Relaxed structures: Pnma SrH2(100) on I-42d ZnSnSb2(110)

4 cells of SrH2(100) on 2 of ZnSnSb2(110), with [010] along [1-11]; the film is strained by +4.9% and −4.3% in the plane and +0.1% along its normal. The learned potential PET-MAD placed the film on the substrate, for up to three pairs of terminations. DFT then relaxed up to 6 Å on each side of the interface, with the rest of the substrate held and the rest of the film rigid, and the same atoms of each slab alone.

The interface (96 H, 40 Sb, 20 Sn, 48 Sr and 20 Zn atoms), relaxed in r2SCAN+rVV10:
224
Lattice="7.7172 0 0 2.5271 14.5356 0 0 0 53.76" pbc="T T F"
Sb 6.256 6.548 6.926
Sb 3.661 13.816 6.926
Sb 3.665 2.76 6.967
Sb 8.787 10.028 6.967
Zn 3.426 0.208 7.728
Sn 6.096 3.931 7.721
Zn 8.548 7.476 7.728
Sn 3.501 11.199 7.721
Sb 2.646 6.464 9.313
Zn 5.207 7.201 9.274
Sb 7.768 13.732 9.313
Zn 2.612 14.468 9.274
Sn 2.552 3.642 9.41
Sn 7.674 10.909 9.41
Sb 7.66 2.574 9.573
Sb 5.064 9.842 9.573
Sb 6.335 6.269 11.504
Sb 3.74 13.537 11.504
Sn 3.859 0 11.641
Zn 6.42 3.634 11.641
Sn 1.264 7.268 11.641
Zn 3.825 10.902 11.641
Sb 3.919 2.823 11.76
Sb 9.041 10.09 11.76
Sb 7.777 2.823 13.745
Sb 5.182 10.09 13.745
Sn 0 0 13.864
Zn 2.561 3.634 13.864
Sn 5.122 7.268 13.864
Zn 7.683 10.902 13.864
Sb 2.484 6.262 13.983
Sb 7.606 13.53 13.983
Sb 3.782 2.628 15.968
Sb 8.904 9.896 15.968
Zn 3.859 0 16.087
Sn 6.42 3.634 16.087
Zn 1.264 7.268 16.087
Sn 3.825 10.902 16.087
Sb 6.48 6.457 16.206
Sb 3.885 13.724 16.206
Sb 2.621 6.457 18.191
Sb 7.743 13.724 18.191
Zn 0 0 18.309
Sn 2.561 3.634 18.309
Zn 5.122 7.268 18.309
Sn 7.683 10.902 18.309
Sb 7.64 2.628 18.428
Sb 5.045 9.896 18.428
Sb 6.343 6.262 20.413
Sb 3.748 13.53 20.413
Sn 3.859 0 20.532
Zn 6.42 3.634 20.532
Sn 1.264 7.268 20.532
Zn 3.825 10.902 20.532
Sb 3.919 2.823 20.651
Sb 9.041 10.09 20.651
Sb 7.797 2.847 22.624
Sb 5.12 10.059 22.625
Sn 0.05 0.027 22.743
Zn 2.579 3.628 22.745
Zn 7.61 10.897 22.699
Sn 5.097 7.241 22.771
Sb 7.667 13.514 22.828
Sb 2.447 6.253 22.884
Sb 3.807 2.583 24.809
Zn 8.846 7.295 24.914
Sb 8.688 9.914 24.861
Sn 3.623 10.903 24.862
Sn 6.424 3.61 24.971
Sb 4.004 13.704 25.014
Zn 6.552 14.496 24.965
Sb 6.37 6.454 25.18
Sb 2.559 6.26 26.916
Sb 8.063 13.533 26.994
Zn 0.321 0.129 27.159
Sb 7.737 2.756 27.312
Sn 2.857 3.376 27.342
Zn 4.947 7.387 27.253
Sb 4.69 10.105 27.294
Sn 7.581 10.607 27.414
H 7.179 14.264 28.327
H 3.912 14.289 28.386
H 1.732 6.619 28.458
H 5.569 6.864 28.707
H 5.534 4.14 29.624
Sr 7.48 5.309 29.843
Sr 3.242 12.501 29.889
Sr 5.714 1.873 30.006
H 1.726 4.061 30.028
Sr 1.851 1.697 30.096
Sr 3.659 5.357 30.071
Sr 9.251 9.115 30.128
H 8.997 11.449 30.097
Sr 5.454 8.949 30.216
Sr 7.004 12.546 30.207
H 7.617 0.32 30.527
H 3.894 0.383 30.504
H 7.428 7.649 30.519
H 5.13 11.282 30.482
H 3.434 7.717 30.592
H 3.765 3.171 31.421
H 7.428 3.258 31.402
H 7.179 10.3 31.423
H 3.072 10.45 31.51
H 5.52 5.992 31.709
H 1.579 5.999 31.778
H 4.621 13.38 31.788
H 8.415 13.28 32.007
H 5.765 1.499 32.424
H 1.879 1.51 32.469
H 9.085 8.743 32.506
H 5.223 8.745 32.56
Sr 7.717 0.149 33.047
Sr 3.889 0.194 33.077
Sr 1.646 3.813 33.12
Sr 7.215 7.421 33.071
Sr 3.307 7.457 33.104
Sr 4.842 11.075 33.146
Sr 5.542 3.781 33.184
Sr 8.75 11.049 33.199
H 3.567 5.128 33.732
H 6.715 12.39 33.749
H 7.421 5.125 33.797
H 2.893 12.401 33.793
H 3.872 2.233 34.543
H 7.731 2.233 34.543
H 3.207 9.501 34.543
H 7.065 9.501 34.543
H 1.444 6.982 34.862
H 5.303 6.982 34.862
H 4.637 14.25 34.862
H 8.496 14.25 34.862
H 1.751 4.086 35.623
H 5.609 4.086 35.623
H 4.944 11.354 35.623
H 8.802 11.354 35.623
Sr 3.638 5.415 36.224
Sr 7.497 5.415 36.224
Sr 2.972 12.683 36.224
Sr 6.831 12.683 36.224
Sr 2.042 1.781 36.345
Sr 5.901 1.781 36.345
Sr 5.235 9.049 36.345
Sr 9.093 9.049 36.345
H 0.153 0.452 36.946
H 4.012 0.452 36.946
H 3.346 7.72 36.946
H 7.205 7.72 36.946
H 3.708 3.346 37.706
H 7.567 3.346 37.706
H 3.043 10.614 37.706
H 6.901 10.614 37.706
H 1.613 5.863 38.027
H 5.472 5.863 38.027
H 4.806 13.131 38.027
H 8.664 13.131 38.027
H 1.973 1.49 38.783
H 5.832 1.49 38.783
H 5.166 8.758 38.783
H 9.025 8.758 38.783
Sr 0.085 0.162 39.386
Sr 3.944 0.162 39.386
Sr 3.278 7.43 39.386
Sr 7.137 7.43 39.386
Sr 1.681 3.796 39.509
Sr 5.54 3.796 39.509
Sr 4.874 11.063 39.509
Sr 8.733 11.063 39.509
H 3.571 5.125 40.111
H 7.429 5.125 40.111
H 2.905 12.393 40.111
H 6.763 12.393 40.111
H 3.872 2.233 40.868
H 7.731 2.233 40.868
H 3.207 9.501 40.868
H 7.065 9.501 40.868
H 1.444 6.982 41.187
H 5.303 6.982 41.187
H 4.637 14.25 41.187
H 8.496 14.25 41.187
H 1.787 4.083 41.914
H 5.646 4.083 41.914
H 4.98 11.351 41.914
H 8.839 11.351 41.914
Sr 3.684 5.383 42.586
Sr 7.542 5.383 42.586
Sr 3.018 12.651 42.586
Sr 6.877 12.651 42.586
Sr 2.031 1.792 42.652
Sr 5.89 1.792 42.652
Sr 5.224 9.059 42.652
Sr 9.083 9.059 42.652
H 0.152 0.432 43.236
H 4.01 0.432 43.236
H 3.344 7.7 43.236
H 7.203 7.7 43.236
H 3.753 3.269 44.027
H 7.612 3.269 44.027
H 3.088 10.537 44.027
H 6.946 10.537 44.027
H 1.691 5.811 44.363
H 5.55 5.811 44.363
H 4.884 13.079 44.363
H 8.743 13.079 44.363
H 1.907 1.408 45.044
H 5.765 1.408 45.044
H 5.099 8.676 45.044
H 8.958 8.676 45.044
Sr 3.859 0.218 45.642
Sr 7.717 0.218 45.642
Sr 3.193 7.486 45.642
Sr 7.052 7.486 45.642
Sr 1.757 3.703 45.981
Sr 5.615 3.703 45.981
Sr 4.95 10.971 45.981
Sr 8.808 10.971 45.981
H 3.64 5.28 46.567
H 7.499 5.28 46.567
H 2.975 12.548 46.567
H 6.833 12.548 46.567
H 3.746 2.333 46.873
H 7.605 2.333 46.873
H 3.081 9.601 46.873
H 6.939 9.601 46.873

The strained slab of Pnma SrH2(100) alone (96 H and 48 Sr atoms), relaxed in r2SCAN+rVV10:
144
Lattice="7.7172 0 0 2.5271 14.5356 0 0 0 32" pbc="T T F"
H 1.565 6.87 7.003
H 5.424 6.87 7.004
H 4.76 14.137 7.004
H 8.618 14.139 7.004
H 1.637 3.919 7.288
H 5.496 3.919 7.284
H 4.833 11.187 7.285
H 8.692 11.187 7.284
Sr 3.534 5.495 7.898
Sr 7.392 5.495 7.898
Sr 2.869 12.763 7.898
Sr 6.729 12.763 7.898
Sr 2.113 1.716 8.226
Sr 5.97 1.718 8.227
Sr 5.304 8.985 8.227
Sr 9.162 8.986 8.227
H 0.2 0.529 8.806
H 4.059 0.528 8.807
H 3.392 7.797 8.806
H 7.251 7.796 8.807
H 3.615 3.399 9.492
H 7.469 3.404 9.493
H 2.948 10.668 9.492
H 6.809 10.666 9.491
H 1.555 5.952 9.819
H 5.411 5.954 9.819
H 4.748 13.22 9.819
H 8.608 13.22 9.818
H 1.969 1.519 10.621
H 5.828 1.519 10.622
H 5.162 8.787 10.621
H 9.021 8.787 10.622
Sr 0.088 0.16 11.22
Sr 3.946 0.16 11.221
Sr 3.28 7.428 11.22
Sr 7.139 7.428 11.221
Sr 1.622 3.829 11.291
Sr 5.481 3.829 11.291
Sr 4.816 11.097 11.291
Sr 8.675 11.097 11.291
H 3.524 5.134 11.928
H 7.383 5.135 11.928
H 2.86 12.402 11.928
H 6.718 12.402 11.927
H 3.86 2.233 12.671
H 7.719 2.233 12.671
H 3.194 9.5 12.671
H 7.053 9.5 12.671
H 1.432 6.982 12.99
H 5.291 6.982 12.99
H 4.625 14.25 12.99
H 8.484 14.25 12.99
H 1.739 4.086 13.751
H 5.597 4.086 13.751
H 4.932 11.354 13.751
H 8.79 11.354 13.751
Sr 3.626 5.415 14.352
Sr 7.484 5.415 14.352
Sr 2.96 12.683 14.352
Sr 6.819 12.683 14.352
Sr 2.03 1.781 14.473
Sr 5.888 1.781 14.473
Sr 5.223 9.049 14.473
Sr 9.081 9.049 14.473
H 0.141 0.452 15.073
H 4 0.452 15.073
H 3.334 7.72 15.073
H 7.193 7.72 15.073
H 3.696 3.345 15.834
H 7.555 3.345 15.834
H 3.031 10.613 15.834
H 6.889 10.613 15.834
H 1.601 5.863 16.154
H 5.459 5.863 16.154
H 4.794 13.131 16.154
H 8.652 13.131 16.154
H 1.961 1.49 16.911
H 5.82 1.49 16.911
H 5.154 8.758 16.911
H 9.013 8.758 16.911
Sr 0.073 0.162 17.514
Sr 3.932 0.162 17.514
Sr 3.266 7.43 17.514
Sr 7.125 7.43 17.514
Sr 1.669 3.795 17.637
Sr 5.528 3.795 17.637
Sr 4.862 11.063 17.637
Sr 8.721 11.063 17.637
H 3.559 5.125 18.239
H 7.417 5.125 18.239
H 2.893 12.393 18.239
H 6.751 12.393 18.239
H 3.86 2.233 18.995
H 7.719 2.233 18.995
H 3.194 9.5 18.995
H 7.053 9.5 18.995
H 1.432 6.982 19.315
H 5.291 6.982 19.315
H 4.625 14.25 19.315
H 8.484 14.25 19.315
H 1.775 4.083 20.042
H 5.634 4.083 20.042
H 4.968 11.351 20.042
H 8.826 11.351 20.042
Sr 3.672 5.383 20.714
Sr 7.53 5.383 20.714
Sr 3.006 12.651 20.714
Sr 6.864 12.651 20.714
Sr 2.019 1.792 20.78
Sr 5.878 1.792 20.78
Sr 5.212 9.059 20.78
Sr 9.07 9.059 20.78
H 0.14 0.432 21.363
H 3.998 0.432 21.363
H 3.332 7.7 21.363
H 7.191 7.7 21.363
H 3.741 3.269 22.155
H 7.6 3.269 22.155
H 3.076 10.537 22.155
H 6.934 10.537 22.155
H 1.679 5.811 22.491
H 5.538 5.811 22.491
H 4.872 13.079 22.491
H 8.731 13.079 22.491
H 1.894 1.408 23.171
H 5.753 1.408 23.171
H 5.087 8.675 23.171
H 8.946 8.675 23.171
Sr 3.847 0.218 23.77
Sr 7.705 0.218 23.77
Sr 3.181 7.486 23.77
Sr 7.039 7.486 23.77
Sr 1.745 3.703 24.109
Sr 5.603 3.703 24.109
Sr 4.938 10.971 24.109
Sr 8.796 10.971 24.109
H 3.628 5.28 24.695
H 7.487 5.28 24.695
H 2.962 12.548 24.695
H 6.821 12.548 24.695
H 3.734 2.333 25.001
H 7.593 2.333 25.001
H 3.068 9.601 25.001
H 6.927 9.601 25.001
